Relaxed point defects in BiSrTiAlO6 (R3)

Each is one defect in a periodic cell, named by the atoms that it adds and removes. Nearby atoms may have rearranged, and its site needn't be the most stable one. Unless it was free, the lattice is the bulk crystal's, which may come from another functional.

One interstitial Li atom (Al6Bi6LiO36Sr6Ti6, charge +1), loosely relaxed in r2SCAN:
61
Lattice="5.4597 -6.3044 -4.5395 -2.7299 7.8805 -4.5395 5.4597 6.3044 4.5395" pbc="T T T"
O 4.042 2.42 -7.469
Li 1.139 3.748 -6.273
Ti 2.738 1.53 -6.016
O 1.436 5.489 -5.166
O 4.168 0.845 -5.064
O 2.63 3.184 -5.137
O 4.145 5.434 -5.075
O 6.908 5.558 -5.08
O 5.394 -1.559 -5.038
Bi 5.399 3.196 -4.558
Bi 5.469 -6.237 -4.54
Bi 2.769 -1.58 -4.55
Al 5.475 0.026 -3.894
Al 2.67 4.696 -3.928
Al 8.146 4.764 -3.873
O 2.738 6.323 -2.959
O 6.874 -0.807 -2.938
O 4.045 -0.744 -2.93
O 5.522 1.633 -2.931
O 4.027 3.847 -2.94
O 1.226 3.955 -2.932
O 6.703 4.015 -2.941
O 8.235 6.37 -2.915
O 1.376 8.611 -2.901
O 6.795 8.613 -2.891
O 4.028 8.682 -2.95
Sr 5.72 -2.996 -2.776
Sr 2.725 1.577 -2.664
Sr -0.009 6.296 -2.66
Sr 8.137 1.549 -2.629
Sr 5.437 6.315 -2.644
Ti 2.715 -1.57 -1.474
Ti 8.241 -1.563 -1.479
Ti 5.457 3.137 -1.499
Ti 0.031 3.158 -1.452
Ti 2.686 7.882 -1.506
O 2.695 0.003 -0.498
O 8.131 0.027 -0.523
O 4.131 2.259 -0.53
O 9.605 2.262 -0.496
O 1.437 2.389 -0.531
O 6.893 2.425 -0.544
O 5.34 4.741 -0.522
O 1.375 7.02 -0.545
O 6.867 6.974 -0.486
O 4.137 7.129 -0.517
O 2.715 9.468 -0.498
O 4.13 11.741 -0.475
Bi 5.458 -0.009 -0.031
Bi 2.835 4.786 -0.049
Bi 5.2 9.359 0.103
Al 2.762 1.578 0.643
Al 8.173 1.567 0.595
Al 5.484 6.269 0.657
O 2.819 3.215 1.583
O 8.265 3.153 1.621
O 6.836 5.407 1.636
O 4.061 5.539 1.632
O 5.466 7.871 1.661
O 3.999 10.155 1.696
Sr 5.483 3.138 1.888

One interstitial Li atom (Al6Bi6LiO36Sr6Ti6, charge -1), loosely relaxed in r2SCAN:
61
Lattice="5.4597 -6.3044 -4.5395 -2.7299 7.8805 -4.5395 5.4597 6.3044 4.5395" pbc="T T T"
O 4.048 2.34 -7.397
Ti 2.795 1.52 -5.961
O 4.16 0.701 -5.055
O 1.398 5.489 -5.085
O 6.847 5.495 -5.072
O 2.71 3.109 -4.955
Bi 5.714 3.521 -5.038
O 4.192 5.33 -4.99
O 5.454 -1.623 -4.942
Bi 5.478 -6.213 -4.53
Bi 2.747 -1.544 -4.544
Al 2.747 4.719 -3.916
Al 5.484 0.01 -3.839
O 2.704 6.394 -3.076
O 4.026 8.707 -2.957
O 4.013 -0.758 -2.884
O 6.725 4.005 -2.927
O 8.223 6.346 -2.917
O 1.344 8.569 -2.851
O 6.829 8.633 -2.889
O 6.74 -0.895 -2.761
O 5.468 1.581 -2.788
O 0.221 1.651 -2.827
O 1.328 4.045 -2.803
Sr 5.562 6.347 -2.769
Sr 8.172 1.621 -2.717
Sr 2.791 1.626 -2.616
O 3.977 4.014 -2.65
Sr 0.005 6.296 -2.644
Sr 5.284 -3.258 -2.49
Ti 8.174 -1.445 -1.678
Ti 5.502 3.073 -1.639
Ti 2.713 -1.579 -1.463
Ti 0.035 3.143 -1.467
Ti 2.761 7.737 -1.516
Bi 3.162 5.054 -0.804
O 2.698 0.004 -0.473
O 8.12 0.027 -0.512
O 9.591 2.247 -0.525
O 6.932 2.492 -0.548
O 5.347 4.844 -0.511
O 6.914 6.965 -0.472
O 2.612 9.515 -0.512
O 4.103 11.753 -0.495
O 4.196 2.231 -0.431
O 1.389 2.317 -0.406
O 1.364 7.06 -0.431
O 4.352 7.492 -0.343
Bi 5.421 0.109 -0.077
Bi 5.417 9.446 -0.018
Al 8.178 1.588 0.622
Li 1.594 3.921 0.599
Al 2.743 11.05 0.647
Al 2.77 1.569 0.692
Al 5.516 6.362 0.719
O 8.237 3.19 1.617
O 6.832 5.429 1.656
O 4.042 5.632 1.677
O 4.094 10.165 1.661
Sr 5.45 3.172 1.814
O 2.748 3.031 1.866

One interstitial Li atom (Al6Bi6LiO36Sr6Ti6, atomic moments summing to 0.9 μB), loosely relaxed in r2SCAN:
61
Lattice="5.4597 -6.3044 -4.5395 -2.7299 7.8805 -4.5395 5.4597 6.3044 4.5395" pbc="T T T"
O 4.04 2.359 -7.413
Ti 2.793 1.523 -5.963
O 6.839 5.484 -5.073
O 5.467 -1.607 -4.963
O 4.159 0.715 -5.048
O 2.706 3.124 -4.964
Bi 5.624 3.58 -5.004
O 4.185 5.337 -4.963
O 1.404 5.523 -5.041
Bi 5.478 -6.229 -4.526
Bi 2.769 -1.548 -4.533
Al 2.736 4.719 -3.896
Al 5.49 0.009 -3.842
O 2.769 6.359 -2.955
O 4.01 8.724 -2.961
O 4.03 -0.773 -2.882
O 6.717 3.998 -2.941
O 8.224 6.348 -2.917
O 1.344 8.555 -2.856
O 6.826 8.631 -2.887
O 6.751 -0.89 -2.765
O 5.479 1.561 -2.778
O 1.304 4.012 -2.848
Sr 5.573 6.387 -2.764
Sr 8.196 1.606 -2.722
Sr 2.787 1.6 -2.623
O 3.97 3.979 -2.646
Sr 0.005 6.293 -2.632
Sr 5.27 -3.254 -2.48
Ti 8.191 -1.436 -1.694
Ti 5.533 3.036 -1.646
Ti 2.707 -1.568 -1.456
Ti 0.025 3.143 -1.464
Ti 2.7 7.858 -1.502
Bi 3.214 5.021 -0.808
O 6.948 2.483 -0.555
O 2.691 0.022 -0.483
O 8.119 0.028 -0.516
O 9.602 2.257 -0.508
O 5.356 4.834 -0.527
O 6.9 6.989 -0.476
O 2.646 9.513 -0.522
O 4.102 11.762 -0.493
O 4.195 2.266 -0.419
O 1.426 2.37 -0.445
O 1.39 7.046 -0.434
O 4.291 7.334 -0.437
Bi 5.44 0.079 -0.06
Bi 5.437 9.434 -0.001
Al 8.182 1.59 0.63
Li 1.549 3.949 0.602
Al 2.744 11.05 0.65
Al 2.767 1.581 0.683
Al 5.521 6.347 0.705
O 8.237 3.188 1.632
O 6.84 5.435 1.648
O 4.056 5.595 1.67
O 5.614 7.941 1.683
O 4.09 10.169 1.654
Sr 5.459 3.189 1.814
O 2.734 3.048 1.853
